Relaxed point defects in SrGa2SeS3 (Fddd)

Each is one defect in a periodic cell, named by the atoms that it adds and removes. Nearby atoms may have rearranged, and its site needn't be the most stable one. Unless it was free, the lattice is the bulk crystal's, which may come from another functional.

One S vacancy (Ga16S23Se8Sr8, charge +2), relaxed in r2SCAN:
55
Lattice="0 -10.4032 -6.1901 0 10.4032 -6.1901 10.6439 0 -6.1901" pbc="T T T"
Ga 10.64 0.344 -17.228
S 7.082 -0.027 -15.463
S 10.599 1.735 -15.5
Ga 5.356 1.085 -14.385
Sr 7.841 -2.631 -13.836
S 10.609 -3.161 -12.454
S 7.012 -5.209 -12.373
Se 1.837 0.102 -12.441
Se 7.154 5.16 -12.384
S 5.31 -2.013 -12.289
S 8.924 0.02 -12.331
S 10.608 -6.827 -12.193
S 5.361 1.573 -12.186
Ga 5.283 -4.104 -11.31
Ga 10.628 -4.882 -10.97
Sr 7.804 -7.733 -10.801
Ga 5.298 -0.289 -10.846
Sr 7.968 2.565 -10.776
Sr 2.772 2.656 -10.768
Ga 5.368 5.459 -10.776
S 5.361 3.595 -9.426
Se 1.811 5.31 -9.382
S 1.726 -5.265 -9.294
Se 8.836 -5.123 -9.344
Se 3.458 -0.045 -9.276
S 8.962 5.158 -9.32
S 5.367 7.171 -9.32
S 5.299 -7.237 -9.192
Se 7.093 -0.02 -9.242
S 5.287 -3.632 -9.107
Ga 0.01 -6.372 -8.194
Ga 5.337 -5.501 -7.772
Ga 0.021 5.067 -7.805
Sr 7.934 -2.618 -7.714
Ga 5.271 0.254 -7.671
Sr 2.773 7.78 -7.725
Sr 2.735 -2.636 -7.645
Ga 5.291 4.062 -7.226
Ga 0.001 1.141 -7.103
S 5.305 -1.607 -6.314
Se 8.805 0.111 -6.257
S 0.045 6.844 -6.297
Se 3.542 -5.216 -6.171
S 1.723 0.017 -6.158
S 5.265 1.981 -6.235
S 0.051 3.386 -6.233
S 3.575 5.179 -6.181
Ga 0.001 -1.149 -5.136
Sr 2.748 2.556 -4.583
Ga 0.035 5.425 -4.587
Ga 5.348 -1.145 -4.105
S 0.03 1.997 -3.102
S 3.632 -0.033 -3.041
S 0.03 -1.651 -2.934
Ga 0.007 0.257 -1.709

One Se vacancy (Ga16S24Se7Sr8, charge +2), loosely relaxed in r2SCAN:
55
Lattice="0 -10.4032 -6.1901 0 10.4032 -6.1901 10.6439 0 -6.1901" pbc="T T T"
Ga 9.745 -0.258 -16.444
S 7.201 -0.056 -15.551
S 10.582 1.62 -15.597
S 10.583 -2.039 -15.489
Ga 10.608 -6.265 -14.388
Ga 5.445 1.148 -14.442
Sr 8.012 -2.679 -13.858
S 7.047 -5.194 -12.381
S 8.96 0.005 -12.354
Se 7.154 5.171 -12.404
S 5.386 -1.996 -12.334
S 10.638 -6.843 -12.214
S 5.411 1.593 -12.235
Ga 5.329 -4.086 -11.325
Sr 7.888 -7.675 -10.884
Ga 5.422 -0.27 -10.921
Sr 8.096 2.654 -10.877
Sr 2.723 2.643 -10.771
Ga 5.367 5.444 -10.791
Ga 10.592 6.283 -10.37
Se 3.609 -0.025 -9.352
S 5.381 3.578 -9.448
S 1.676 -5.188 -9.284
Se 8.873 -5.204 -9.271
Se 1.83 5.217 -9.294
S 8.881 5.196 -9.289
S 5.42 7.168 -9.34
S 5.339 -7.202 -9.244
Se 7.236 0.054 -9.215
S 5.29 -3.609 -9.129
Ga 9.866 0.279 -8.29
Ga 5.333 -5.479 -7.787
Sr 2.82 7.752 -7.785
Sr 7.943 -2.682 -7.731
Sr 2.627 -2.614 -7.746
Ga 5.338 0.28 -7.658
Ga 0.035 4.974 -7.675
Ga 5.331 4.086 -7.254
Ga 0.031 1.17 -7.17
S 5.301 -1.61 -6.367
S 0.058 6.864 -6.351
Se 3.541 -5.207 -6.179
S 1.758 0.002 -6.205
Se 8.764 0.026 -6.202
S 5.291 2.004 -6.24
S 0.096 3.256 -6.224
S 3.618 5.21 -6.204
S 0.019 -3.247 -6.149
Ga 0.044 -1.164 -5.199
Ga 0.014 -4.958 -4.694
Sr 2.712 2.606 -4.643
Ga 5.402 -1.185 -4.163
S 0.069 2.054 -3.057
S 0.05 -1.603 -2.955
S 3.752 -0.023 -3.048

One Se vacancy (Ga16S24Se7Sr8, charge -2), relaxed in r2SCAN:
55
Lattice="0 -10.4032 -6.1901 0 10.4032 -6.1901 10.6439 0 -6.1901" pbc="T T T"
S 10.599 1.582 -15.607
S 10.539 -2.006 -15.459
S 7 -0.006 -15.443
Ga 10.61 -6.376 -14.508
Ga 5.269 1.115 -14.43
Sr 7.987 -2.595 -13.943
Ga 10.619 1.146 -13.443
S 7.012 -5.203 -12.366
S 8.907 0.009 -12.36
Se 7.102 5.215 -12.401
S 10.585 -6.786 -12.263
S 10.558 -3.216 -12.33
S 5.269 -1.998 -12.333
S 5.22 1.581 -12.224
Ga 5.282 -4.087 -11.336
Ga 10.623 -1.13 -11.299
Ga 0.581 -0.36 -10.954
Sr 8.029 -7.967 -10.866
Ga 10.61 -4.93 -10.885
Ga 5.284 -0.282 -10.866
Sr 2.474 2.465 -10.911
Sr 8.061 2.608 -10.819
Ga 5.305 5.457 -10.778
Ga 10.625 6.388 -10.264
S 5.318 3.582 -9.446
S 1.712 -5.197 -9.272
Se 8.831 -5.212 -9.264
Se 3.466 -0.027 -9.278
Se 7.095 0.012 -9.299
S 10.593 2.025 -9.323
Se 1.803 5.198 -9.317
S 8.882 5.213 -9.305
S 5.304 7.194 -9.335
S 5.274 -7.206 -9.238
S 5.263 -3.594 -9.134
Ga 5.29 -5.465 -7.802
Sr 2.49 -2.611 -7.747
Sr 8.148 -2.462 -7.679
Ga 5.291 0.266 -7.687
Ga 0.014 4.934 -7.692
Sr 2.61 7.9 -7.737
Ga 5.305 4.069 -7.237
S 5.291 -1.612 -6.354
S 0.074 6.799 -6.317
Se 3.494 -5.223 -6.177
S 1.685 0.002 -6.199
Se 9.083 0.019 -6.21
S 5.269 1.993 -6.23
S 0.007 3.235 -6.229
S 3.574 5.197 -6.218
Sr 2.57 2.606 -4.618
Ga 5.306 -1.121 -4.155
S 3.568 -0.012 -3.113
S 0.072 -1.562 -2.945
Ga 0.641 0.415 -1.396

One Se vacancy (Ga16S24Se7Sr8, charge +1, atomic moments summing to 0.7 μB), relaxed in r2SCAN:
55
Lattice="0 -10.4032 -6.1901 0 10.4032 -6.1901 10.6439 0 -6.1901" pbc="T T T"
Ga 9.672 -0.335 -16.362
S 10.608 1.586 -15.589
S 7.133 -0.002 -15.452
Ga 10.641 -6.293 -14.414
Ga 5.347 1.146 -14.405
Sr 8.029 -2.674 -13.876
S 7.053 -5.188 -12.364
S 5.325 -2.007 -12.371
S 8.977 0.002 -12.358
Se 7.15 5.172 -12.421
S 10.635 -6.841 -12.224
S 5.277 1.62 -12.211
Ga 5.318 -4.076 -11.332
Sr 7.912 -7.738 -10.87
Ga 5.347 -0.282 -10.927
Sr 8.099 2.644 -10.873
Sr 2.68 2.625 -10.756
Ga 5.373 5.454 -10.799
Ga 10.636 6.304 -10.337
S 5.388 3.59 -9.45
S 5.424 7.182 -9.353
S 1.72 -5.196 -9.278
Se 8.867 -5.208 -9.266
Se 3.558 -0.017 -9.311
Se 7.197 0.007 -9.309
Se 1.826 5.212 -9.298
S 8.909 5.191 -9.295
S 5.321 -7.201 -9.247
S 0.065 -2.069 -9.242
S 5.305 -3.591 -9.132
Ga 9.806 0.329 -8.352
Ga 5.32 -5.473 -7.805
Sr 2.786 7.76 -7.818
Sr 2.654 -2.61 -7.72
Sr 7.991 -2.638 -7.71
Ga 5.361 0.272 -7.69
Ga 0.033 4.972 -7.672
Ga 5.349 4.091 -7.255
Ga 0.047 1.177 -7.177
S 5.333 -1.595 -6.352
S 5.324 2.003 -6.263
S 0.074 6.853 -6.336
Se 3.543 -5.205 -6.175
S 1.768 0.004 -6.204
Se 8.87 0.012 -6.196
S 0.093 3.263 -6.22
S 3.621 5.205 -6.22
S 0.018 -3.255 -6.146
Ga 0.064 -1.169 -5.192
Ga 0.004 -4.963 -4.694
Sr 2.732 2.612 -4.666
Ga 5.399 -1.141 -4.142
S 3.677 -0.026 -3.081
S 0.159 2.068 -3.105
S 0.08 -1.582 -2.965

One interstitial S atom (Ga16S25Se8Sr8, charge -2), loosely relaxed in r2SCAN:
57
Lattice="0 -10.4032 -6.1901 0 10.4032 -6.1901 10.6439 0 -6.1901" pbc="T T T"
S 7.119 -0.196 -15.665
S 10.604 -2.012 -15.558
Ga 10.637 -6.334 -14.446
Ga 5.891 1.291 -14.347
Sr 7.984 -2.626 -13.933
S 7.982 2.398 -13.933
Ga 10.074 1.291 -13.521
S 7.047 -5.213 -12.362
Se 1.815 -0.022 -12.401
Se 7.071 5.322 -12.353
S 5.36 -2.008 -12.314
S 10.616 -6.804 -12.24
S 8.848 -0.196 -12.204
S 5.214 1.572 -12.16
Ga 5.319 -4.09 -11.332
Sr 7.989 2.608 -11.012
Ga 5.317 -0.28 -10.862
Ga 0.001 -0.282 -10.816
Sr 2.661 2.584 -10.839
Ga 5.272 5.483 -10.767
Sr 7.976 -7.795 -10.664
S 0.109 1.567 -9.515
S 5.348 3.599 -9.439
S 5.155 -7.167 -9.254
S 1.712 -5.212 -9.293
Se 8.894 -5.081 -9.325
Se 3.503 -0.022 -9.277
Se 7.107 0.03 -9.251
Se 1.83 5.209 -9.296
S 8.919 5.189 -9.317
S 5.299 7.169 -9.302
S 5.272 -3.577 -9.136
Ga 5.313 -5.459 -7.806
Sr 2.766 7.855 -7.775
Sr 7.982 -2.555 -7.744
Sr 2.556 -2.548 -7.711
Ga 5.291 0.263 -7.664
Ga 0.008 4.942 -7.683
Ga 5.327 4.069 -7.231
S 5.231 -1.622 -6.353
S 0.049 6.823 -6.354
S 1.579 0.055 -6.313
Se 3.49 -5.194 -6.192
S 0.024 -3.231 -6.179
Se 8.859 0.032 -6.238
S 5.313 1.993 -6.225
S 0.168 3.233 -6.237
S 3.608 5.19 -6.194
Ga 0.071 -1.139 -5.165
Ga 0.048 -4.922 -4.722
Sr 2.661 2.44 -4.648
Ga 0.002 6.31 -4.159
Ga 5.254 -1.144 -4.132
S 0.01 1.994 -3.069
S 3.748 0.054 -2.983
S 0.093 -1.622 -2.948
Ga 0.03 0.261 -1.636

One interstitial S atom (Ga16S25Se8Sr8, charge -1, atomic moments summing to 0.6 μB), relaxed in r2SCAN:
57
Lattice="0 -10.4032 -6.1901 0 10.4032 -6.1901 10.6439 0 -6.1901" pbc="T T T"
S 7.075 -0.095 -15.563
S 10.598 -2.002 -15.54
Ga 10.625 -6.334 -14.445
Ga 5.562 1.244 -14.404
Sr 7.982 -2.631 -13.934
S 7.983 2.371 -13.933
Ga 10.407 1.245 -13.465
S 7.047 -5.211 -12.351
Se 1.821 -0.023 -12.401
Se 7.084 5.242 -12.408
S 10.618 -3.222 -12.339
S 5.367 -2.003 -12.33
S 8.892 -0.093 -12.308
S 10.604 -6.808 -12.238
S 5.219 1.58 -12.175
Ga 5.318 -4.082 -11.336
Sr 8.016 2.581 -10.972
Ga 5.304 -0.286 -10.871
Ga 0.019 -0.285 -10.806
Sr 2.662 2.592 -10.839
Ga 5.301 5.46 -10.777
Sr 7.949 -7.822 -10.706
S 0.104 1.581 -9.503
S 5.359 3.594 -9.441
S 5.134 -7.146 -9.276
S 1.706 -5.206 -9.279
Se 8.881 -5.163 -9.27
Se 3.5 -0.024 -9.278
Se 7.113 0.012 -9.276
Se 1.832 5.227 -9.313
S 8.916 5.192 -9.327
S 5.346 7.179 -9.334
S 5.266 -3.567 -9.138
Ga 5.268 -5.444 -7.816
Sr 2.77 7.83 -7.764
Sr 2.553 -2.573 -7.723
Sr 7.982 -2.574 -7.744
Ga 5.302 0.268 -7.682
Ga 0.054 4.959 -7.674
Ga 5.338 4.069 -7.232
S 5.261 -1.611 -6.354
S 1.631 0.038 -6.266
S 0.054 6.832 -6.348
Se 3.489 -5.178 -6.178
Se 8.855 0.012 -6.212
S 5.306 1.989 -6.234
S 0.192 3.257 -6.216
S 3.613 5.198 -6.207
Ga 0.037 -1.132 -5.151
Ga 0.019 -4.943 -4.712
Sr 2.662 2.51 -4.649
Ga 5.285 -1.135 -4.144
Ga 0.002 6.321 -4.15
S 0.016 1.991 -3.061
S 3.691 0.037 -3.031
S 0.061 -1.61 -2.944
Ga 0.019 0.268 -1.617

One interstitial Se atom (Ga16S24Se9Sr8, charge -2), loosely relaxed in r2SCAN:
57
Lattice="0 -10.4032 -6.1901 0 10.4032 -6.1901 10.6439 0 -6.1901" pbc="T T T"
S 7.117 -0.205 -15.689
S 10.608 -2.01 -15.562
Ga 5.789 1.252 -14.388
Sr 7.983 -2.606 -13.933
Se 7.981 2.425 -13.934
Ga 10.173 1.253 -13.484
S 7.042 -5.208 -12.372
Se 1.827 -0.024 -12.409
S 5.357 -2.007 -12.311
Se 7.056 5.336 -12.335
S 10.624 -6.803 -12.241
S 8.852 -0.205 -12.179
S 5.19 1.57 -12.161
Ga 5.322 -4.087 -11.326
Sr 7.994 2.612 -10.953
Ga 5.302 -0.274 -10.863
Ga 0.019 -0.276 -10.816
Sr 2.662 2.579 -10.837
Ga 5.252 5.483 -10.761
Sr 7.97 -7.79 -10.725
Ga 10.641 6.312 -10.354
S 0.132 1.567 -9.517
S 5.34 3.596 -9.436
S 5.126 -7.15 -9.269
S 1.713 -5.205 -9.299
Se 8.907 -5.064 -9.344
Se 3.494 -0.024 -9.27
Se 1.841 5.209 -9.294
S 8.922 5.194 -9.305
S 5.282 7.165 -9.292
Se 7.097 0.027 -9.248
S 5.276 -3.574 -9.131
Ga 0.002 -6.328 -8.253
Ga 5.307 -5.461 -7.801
Sr 2.764 7.84 -7.756
Sr 2.56 -2.563 -7.731
Sr 7.981 -2.56 -7.744
Ga 5.282 0.26 -7.662
Ga 0.013 4.941 -7.69
Ga 5.317 4.074 -7.232
S 5.214 -1.63 -6.361
S 0.042 6.824 -6.358
S 1.565 0.059 -6.307
Se 3.48 -5.196 -6.194
S 0.043 -3.234 -6.191
Se 8.871 0.026 -6.241
S 5.305 1.995 -6.226
S 0.197 3.251 -6.225
S 3.606 5.198 -6.188
Ga 0.06 -1.162 -5.151
Ga 0.069 -4.918 -4.726
Sr 2.661 2.474 -4.649
Ga 5.267 -1.166 -4.143
S 0.018 1.997 -3.068
S 3.76 0.058 -2.989
S 0.112 -1.631 -2.937
Ga 0.04 0.259 -1.637

One interstitial Se atom (Ga16S24Se9Sr8, charge -1, atomic moments summing to 0.7 μB), relaxed in r2SCAN:
57
Lattice="0 -10.4032 -6.1901 0 10.4032 -6.1901 10.6439 0 -6.1901" pbc="T T T"
S 7.053 -0.086 -15.576
S 10.597 -2.003 -15.541
Ga 10.634 -6.33 -14.44
Ga 5.515 1.237 -14.418
Sr 7.982 -2.611 -13.935
Se 7.981 2.425 -13.933
Ga 10.461 1.233 -13.453
S 7.044 -5.208 -12.362
Se 1.824 -0.029 -12.404
Se 7.07 5.254 -12.399
S 10.624 -3.224 -12.349
S 5.368 -2.003 -12.33
S 8.915 -0.083 -12.298
S 10.609 -6.808 -12.235
S 5.198 1.574 -12.176
Ga 5.317 -4.083 -11.337
Ga 5.297 -0.286 -10.873
Sr 8.025 2.592 -10.912
Sr 7.939 -7.811 -10.765
Ga 0.026 -0.285 -10.804
Sr 2.662 2.586 -10.839
Ga 5.288 5.466 -10.773
S 0.124 1.574 -9.501
S 5.355 3.594 -9.441
S 5.095 -7.14 -9.281
S 1.709 -5.204 -9.28
Se 8.894 -5.15 -9.279
Se 3.496 -0.031 -9.275
Se 7.107 0.008 -9.277
Se 1.841 5.229 -9.315
S 8.919 5.195 -9.315
S 5.34 7.177 -9.326
S 5.27 -3.57 -9.139
Ga 5.255 -5.445 -7.813
Sr 2.766 7.825 -7.759
Sr 2.557 -2.579 -7.729
Sr 7.982 -2.576 -7.744
Ga 5.297 0.258 -7.682
Ga 0.065 4.955 -7.676
Ga 5.328 4.071 -7.234
S 5.258 -1.622 -6.359
S 1.655 0.022 -6.253
S 0.05 6.827 -6.347
Se 3.479 -5.176 -6.175
Se 8.859 0.007 -6.21
S 5.301 1.988 -6.24
S 0.231 3.259 -6.213
S 3.61 5.201 -6.205
Ga 0.043 -1.144 -5.147
Ga 0.031 -4.937 -4.715
Sr 2.662 2.511 -4.648
Ga 5.279 -1.145 -4.15
Ga 0.003 6.32 -4.149
S 0.02 1.99 -3.053
S 3.67 0.023 -3.043
S 0.064 -1.619 -2.941
Ga 0.023 0.259 -1.616

One interstitial Sr atom (Ga16S24Se8Sr9, charge +1, atomic moments summing to 0.6 μB), relaxed in r2SCAN:
57
Lattice="0 -10.4032 -6.1901 0 10.4032 -6.1901 10.6439 0 -6.1901" pbc="T T T"
Ga 10.622 -0.273 -16.98
S 10.548 1.591 -15.593
S 10.607 -1.976 -15.519
S 6.999 0.06 -15.522
Ga 5.166 1.062 -14.471
Sr 7.981 -2.557 -13.936
Sr 7.986 2.504 -13.936
S 6.983 -5.164 -12.471
S 5.358 -1.974 -12.352
S 10.579 3.18 -12.441
Se 7.17 5.116 -12.385
S 10.581 -3.189 -12.336
Se 1.82 -0.014 -12.346
S 8.97 0.061 -12.346
S 5.42 1.593 -12.275
Sr 7.886 -7.735 -11.302
Ga 5.299 -4.053 -11.349
Ga 5.344 -0.273 -10.886
Sr 2.664 2.614 -10.842
Ga 5.312 5.468 -10.794
Sr 8.078 2.668 -10.376
S 5.305 3.593 -9.444
Se 8.802 -5.284 -9.293
S 1.762 -5.18 -9.312
Se 3.501 -0.013 -9.33
Se 7.125 -0.032 -9.258
Se 1.858 5.221 -9.33
S 5.381 7.215 -9.339
S 5.387 -7.223 -9.24
S 8.98 5.238 -9.207
S 5.303 -3.59 -9.148
Ga 0.09 -6.297 -8.223
Ga 5.254 -5.442 -7.783
Sr 2.594 -2.619 -7.752
Sr 7.982 -2.667 -7.742
Ga 5.274 0.244 -7.705
Ga 0.072 4.958 -7.705
Sr 2.729 7.785 -7.735
Ga 5.228 4.106 -7.263
Ga 0.158 1.061 -7.209
S 5.288 -1.621 -6.367
S 5.21 2.001 -6.284
S 0.018 6.808 -6.343
Se 3.463 -5.185 -6.164
Se 8.841 -0.032 -6.229
S 3.555 5.222 -6.175
S 1.797 -0.038 -6.149
S 0.014 -6.807 -6.043
Ga 0.034 -1.15 -5.122
Ga 0.009 -4.935 -4.696
Sr 2.661 2.635 -4.646
Ga 5.286 -1.15 -4.174
Ga 0.018 6.348 -4.142
S 3.523 -0.037 -3.145
S 0.111 2.001 -3.008
S 0.031 -1.619 -2.929
Ga 0.048 0.244 -1.591

One interstitial Ga atom (Ga17S24Se8Sr8, charge +3), loosely relaxed in r2SCAN:
57
Lattice="0 -10.4032 -6.1901 0 10.4032 -6.1901 10.6439 0 -6.1901" pbc="T T T"
S 10.547 1.544 -15.72
S 10.607 -2.012 -15.548
S 7.131 -0.098 -15.525
Ga 5.514 0.895 -14.275
Sr 7.983 -2.683 -13.934
Ga 7.99 3.828 -13.935
Ga 10.453 0.899 -13.588
S 9.913 3.182 -12.839
S 6.997 -5.242 -12.393
S 10.632 -3.217 -12.354
Se 1.843 -0.046 -12.412
S 5.36 -2.012 -12.323
S 8.835 -0.095 -12.339
Se 7.1 5.401 -12.307
S 5.415 1.546 -12.145
Ga 5.282 -4.103 -11.376
Ga 10.623 -1.128 -11.327
Sr 7.986 -7.867 -11.139
Ga 0.013 -0.333 -10.858
Ga 5.306 -0.333 -10.819
Sr 2.66 2.467 -10.839
Ga 5.118 5.407 -10.644
Sr 7.978 2.536 -10.542
Se 8.871 -5 -9.372
S 5.292 3.528 -9.415
S 1.774 -5.258 -9.302
Se 3.477 -0.048 -9.264
Se 1.864 5.15 -9.31
S 8.966 5.162 -9.287
S 5.334 7.179 -9.322
S 5.245 -3.579 -9.168
Se 7.075 -0.017 -9.204
S 6.066 -7.224 -8.839
Ga 0.053 -6.372 -8.284
Sr 2.549 -2.585 -7.754
Ga 5.245 -5.298 -7.746
Sr 7.98 -2.495 -7.744
Ga 0.082 5.115 -7.744
Sr 2.774 7.824 -7.734
Ga 5.243 0.232 -7.634
Ga 5.265 4.032 -7.207
S 5.234 -1.652 -6.332
Se 8.886 -0.02 -6.28
S 0.075 6.83 -6.319
Se 3.457 -5.26 -6.183
S 1.608 0.102 -6.247
S 5.25 1.969 -6.181
S 3.544 5.148 -6.189
S 0.029 -6.871 -6.076
Ga 0.205 -4.991 -4.85
Sr 2.659 2.511 -4.649
Ga 5.343 -1.133 -4.156
Ga 0.038 6.301 -4.113
S 3.715 0.104 -3.05
S 0.068 1.967 -3.113
S 0.084 -1.648 -2.963
Ga 0.075 0.233 -1.659

One interstitial Ga atom (Ga17S24Se8Sr8, charge +2, atomic moments summing to 0.6 μB), relaxed in r2SCAN:
57
Lattice="0 -10.4032 -6.1901 0 10.4032 -6.1901 10.6439 0 -6.1901" pbc="T T T"
Ga 10.639 -0.3 -17.003
S 10.561 1.579 -15.669
S 10.6 -2.008 -15.538
S 7.076 -0.029 -15.523
Ga 5.4 1.024 -14.375
Sr 7.983 -2.625 -13.934
Ga 7.985 3.416 -13.937
Ga 10.565 1.019 -13.496
S 10.306 3.203 -12.602
S 7.012 -5.225 -12.389
Se 1.823 -0.034 -12.382
Se 7.106 5.249 -12.383
S 10.597 -3.222 -12.331
S 5.366 -2.007 -12.335
S 8.89 -0.03 -12.343
S 5.405 1.583 -12.199
Ga 5.297 -4.09 -11.357
Ga 10.636 -1.127 -11.326
Sr 7.945 -7.864 -11.076
Ga 5.328 -0.299 -10.868
Sr 2.662 2.52 -10.839
Ga 5.211 5.416 -10.702
Sr 8.018 2.54 -10.603
S 5.32 3.548 -9.427
S 1.753 -5.236 -9.296
Se 8.862 -5.151 -9.295
Se 3.498 -0.035 -9.298
Se 1.848 5.19 -9.316
S 8.953 5.178 -9.288
S 5.371 7.179 -9.343
S 5.257 -3.568 -9.152
Se 7.1 -0.029 -9.238
S 5.656 -7.197 -9.082
Ga 0.035 -6.353 -8.267
Ga 5.222 -5.363 -7.791
Sr 2.552 -2.581 -7.751
Sr 7.981 -2.557 -7.743
Ga 5.267 0.232 -7.67
Ga 0.102 5.039 -7.695
Sr 2.771 7.822 -7.736
Ga 5.285 4.048 -7.22
S 5.259 -1.642 -6.345
S 0.064 6.834 -6.334
Se 3.472 -5.214 -6.173
S 1.676 0.043 -6.218
Se 8.866 -0.029 -6.25
S 5.251 1.968 -6.224
S 3.567 5.167 -6.192
S 0.001 -6.854 -6.061
Ga 0.111 -4.987 -4.787
Sr 2.663 2.549 -4.646
Ga 5.331 -1.129 -4.158
Ga 0.023 6.312 -4.132
S 3.644 0.042 -3.079
S 0.07 1.969 -3.07
S 0.061 -1.643 -2.951
Ga 0.053 0.232 -1.629

S in place of one Sr atom (Ga16S25Se8Sr7, charge +2), loosely relaxed in r2SCAN:
56
Lattice="0 -10.4032 -6.1901 0 10.4032 -6.1901 10.6439 0 -6.1901" pbc="T T T"
Ga 10.637 -0.283 -16.921
S 10.589 1.607 -15.603
S 10.633 -2.015 -15.508
S 7.035 0.006 -15.445
Ga 5.296 1.172 -14.457
Ga 10.425 -6.025 -14.332
Sr 7.878 -2.729 -14.076
S 7.035 -5.19 -12.395
S 10.505 -3.189 -12.354
S 5.414 -1.984 -12.385
Se 1.771 0.03 -12.383
Se 7.157 5.033 -12.389
S 10.525 -6.813 -12.262
S 5.339 1.691 -12.272
S 8.989 0.227 -11.998
Ga 5.353 -4.053 -11.326
Ga 5.246 -0.185 -11.1
Ga 10.564 -4.928 -10.876
Sr 2.692 2.672 -10.86
Sr 7.866 -7.795 -10.805
Ga 5.379 5.381 -10.82
S 8.573 1.497 -10.38
Ga 10.6 6.319 -10.374
S 5.304 3.569 -9.429
S 8.817 5.242 -9.404
Se 1.793 5.265 -9.368
S 5.321 7.183 -9.425
S 5.282 -7.154 -9.268
S 1.607 -5.298 -9.261
Se 3.589 -0.027 -9.341
Se 7.1 -0.049 -9.347
Se 8.84 -5.273 -9.235
S 10.263 1.84 -9.205
S 5.324 -3.552 -9.134
Ga 5.361 -5.451 -7.78
Sr 2.616 -2.675 -7.805
Sr 2.795 7.799 -7.757
Ga 10.553 0.036 -7.687
Ga 0.068 4.959 -7.696
Sr 7.971 -2.771 -7.598
Ga 5.184 0.352 -7.596
Ga 5.286 4.163 -7.289
Ga 0.191 1.331 -7.215
S 5.309 -1.557 -6.385
S 0.08 6.834 -6.361
Se 3.525 -5.172 -6.216
S 1.72 -0.036 -6.215
S 5.289 2.07 -6.235
S 0.199 3.29 -6.184
S 3.599 5.268 -6.167
Se 8.776 -0.086 -6.113
Ga 0.141 -1.22 -5.079
Sr 2.767 2.676 -4.66
Ga 5.328 -1.11 -4.144
S 3.587 0.027 -3.129
S 0.012 -1.728 -2.915

S in place of one Sr atom (Ga16S25Se8Sr7, charge +4), loosely relaxed in r2SCAN:
56
Lattice="0 -10.4032 -6.1901 0 10.4032 -6.1901 10.6439 0 -6.1901" pbc="T T T"
Ga 10.481 -0.356 -17.048
S 10.493 1.609 -15.72
S 10.594 -1.972 -15.55
S 7.037 -0.033 -15.502
Ga 5.305 1.151 -14.598
Sr 7.939 -2.576 -13.884
S 8.981 0.056 -12.42
Se 7.108 5.19 -12.414
S 5.206 -1.876 -12.288
Se 1.73 0.436 -12.281
S 5.321 1.811 -12.331
Se 3.914 3.583 -12.259
S 7.077 -5.071 -12.238
Ga 5.262 -3.997 -11.288
S 1.459 2.535 -10.974
Sr 7.837 -7.772 -10.878
Ga 5.121 -0.2 -10.788
Sr 8.171 2.599 -10.783
Ga 10.643 -4.747 -10.75
Ga 5.609 5.249 -10.555
S 5.347 -7.201 -9.411
Se 7.029 0.011 -9.354
Se 1.853 4.915 -9.393
S 5.292 7.143 -9.424
S 1.861 -5.154 -9.259
Se 3.38 0.298 -9.278
Se 8.855 -5.184 -9.238
S 5.688 3.488 -9.248
S 9.046 5.207 -9.239
S 5.183 -3.637 -9.031
Ga 0.174 -6.351 -8.396
Ga 5.429 -5.595 -7.902
Sr 7.909 -2.561 -7.775
Sr 2.593 -2.412 -7.846
Ga 10.583 0.323 -7.848
Sr 2.791 7.716 -7.825
Ga 5.257 0.347 -7.702
Ga 0.049 4.962 -7.682
Ga 0.089 1.209 -7.159
Ga 5.446 4.108 -7.121
S 5.236 -1.579 -6.41
S 0.129 6.848 -6.36
Se 8.778 0.051 -6.282
S 1.776 0.047 -6.206
S 5.333 1.994 -6.187
S 0.081 3.27 -6.227
S 3.65 5.234 -6.242
S 0.061 -3.179 -6.127
S 0.022 -6.777 -5.961
Ga 0.057 -1.069 -5.145
Sr 2.737 2.634 -4.729
Ga 5.298 -1.134 -4.21
Ga 0.097 6.337 -4.148
S 3.584 -0.029 -3.096
S 0.135 1.994 -3.112
S 0.101 -1.577 -2.922

S in place of one Sr atom (Ga16S25Se8Sr7, charge -2), loosely relaxed in r2SCAN:
56
Lattice="0 -10.4032 -6.1901 0 10.4032 -6.1901 10.6439 0 -6.1901" pbc="T T T"
Ga 10.636 -0.279 -16.984
S 10.581 1.603 -15.642
S 10.594 -1.979 -15.519
S 6.99 0.013 -15.494
Ga 5.244 1.148 -14.484
Sr 8.019 -2.638 -13.992
Ga 10.558 1.144 -13.415
S 8.875 -0.101 -12.499
S 7.011 -5.189 -12.406
S 5.363 -1.968 -12.389
Se 1.707 -0.075 -12.393
Se 7.14 5.091 -12.382
S 10.603 -3.22 -12.315
S 5.245 1.678 -12.306
S 10.535 -6.736 -12.217
Ga 5.319 -4.039 -11.357
Ga 10.561 -1.111 -11.375
Ga 5.225 -0.166 -11.051
Sr 2.55 2.587 -10.98
Sr 7.914 -7.815 -10.866
Ga 10.587 -4.919 -10.85
Ga 5.359 5.383 -10.8
S 5.219 3.552 -9.46
S 5.355 7.161 -9.374
S 5.285 -7.158 -9.281
S 1.792 -5.07 -9.323
Se 7.028 -0.13 -9.287
Se 3.504 -0.012 -9.339
S 8.536 1.464 -9.291
Se 1.781 5.226 -9.309
S 8.991 5.196 -9.303
Se 8.823 -5.251 -9.229
S 5.318 -3.566 -9.153
S 10.621 -1.563 -9.161
Ga 0.084 -6.252 -8.26
Ga 10.28 0.421 -8.022
Ga 5.351 -5.447 -7.788
Sr 2.676 7.857 -7.768
Sr 2.55 -2.588 -7.74
Ga 5.214 0.28 -7.664
Ga 0.028 4.872 -7.652
Sr 8.014 -2.7 -7.633
Ga 5.292 4.12 -7.316
S 5.253 -1.611 -6.368
S 0.051 6.788 -6.363
S 5.303 2.028 -6.277
Se 3.516 -5.168 -6.213
S 1.672 -0.002 -6.223
S 0.073 3.182 -6.212
S 3.6 5.258 -6.225
Se 8.778 -0.071 -6.123
Sr 2.709 2.664 -4.769
Ga 5.307 -1.153 -4.153
Ga 0.007 6.351 -4.142
S 3.579 -0.023 -3.175
S 0.891 2.133 -2.651
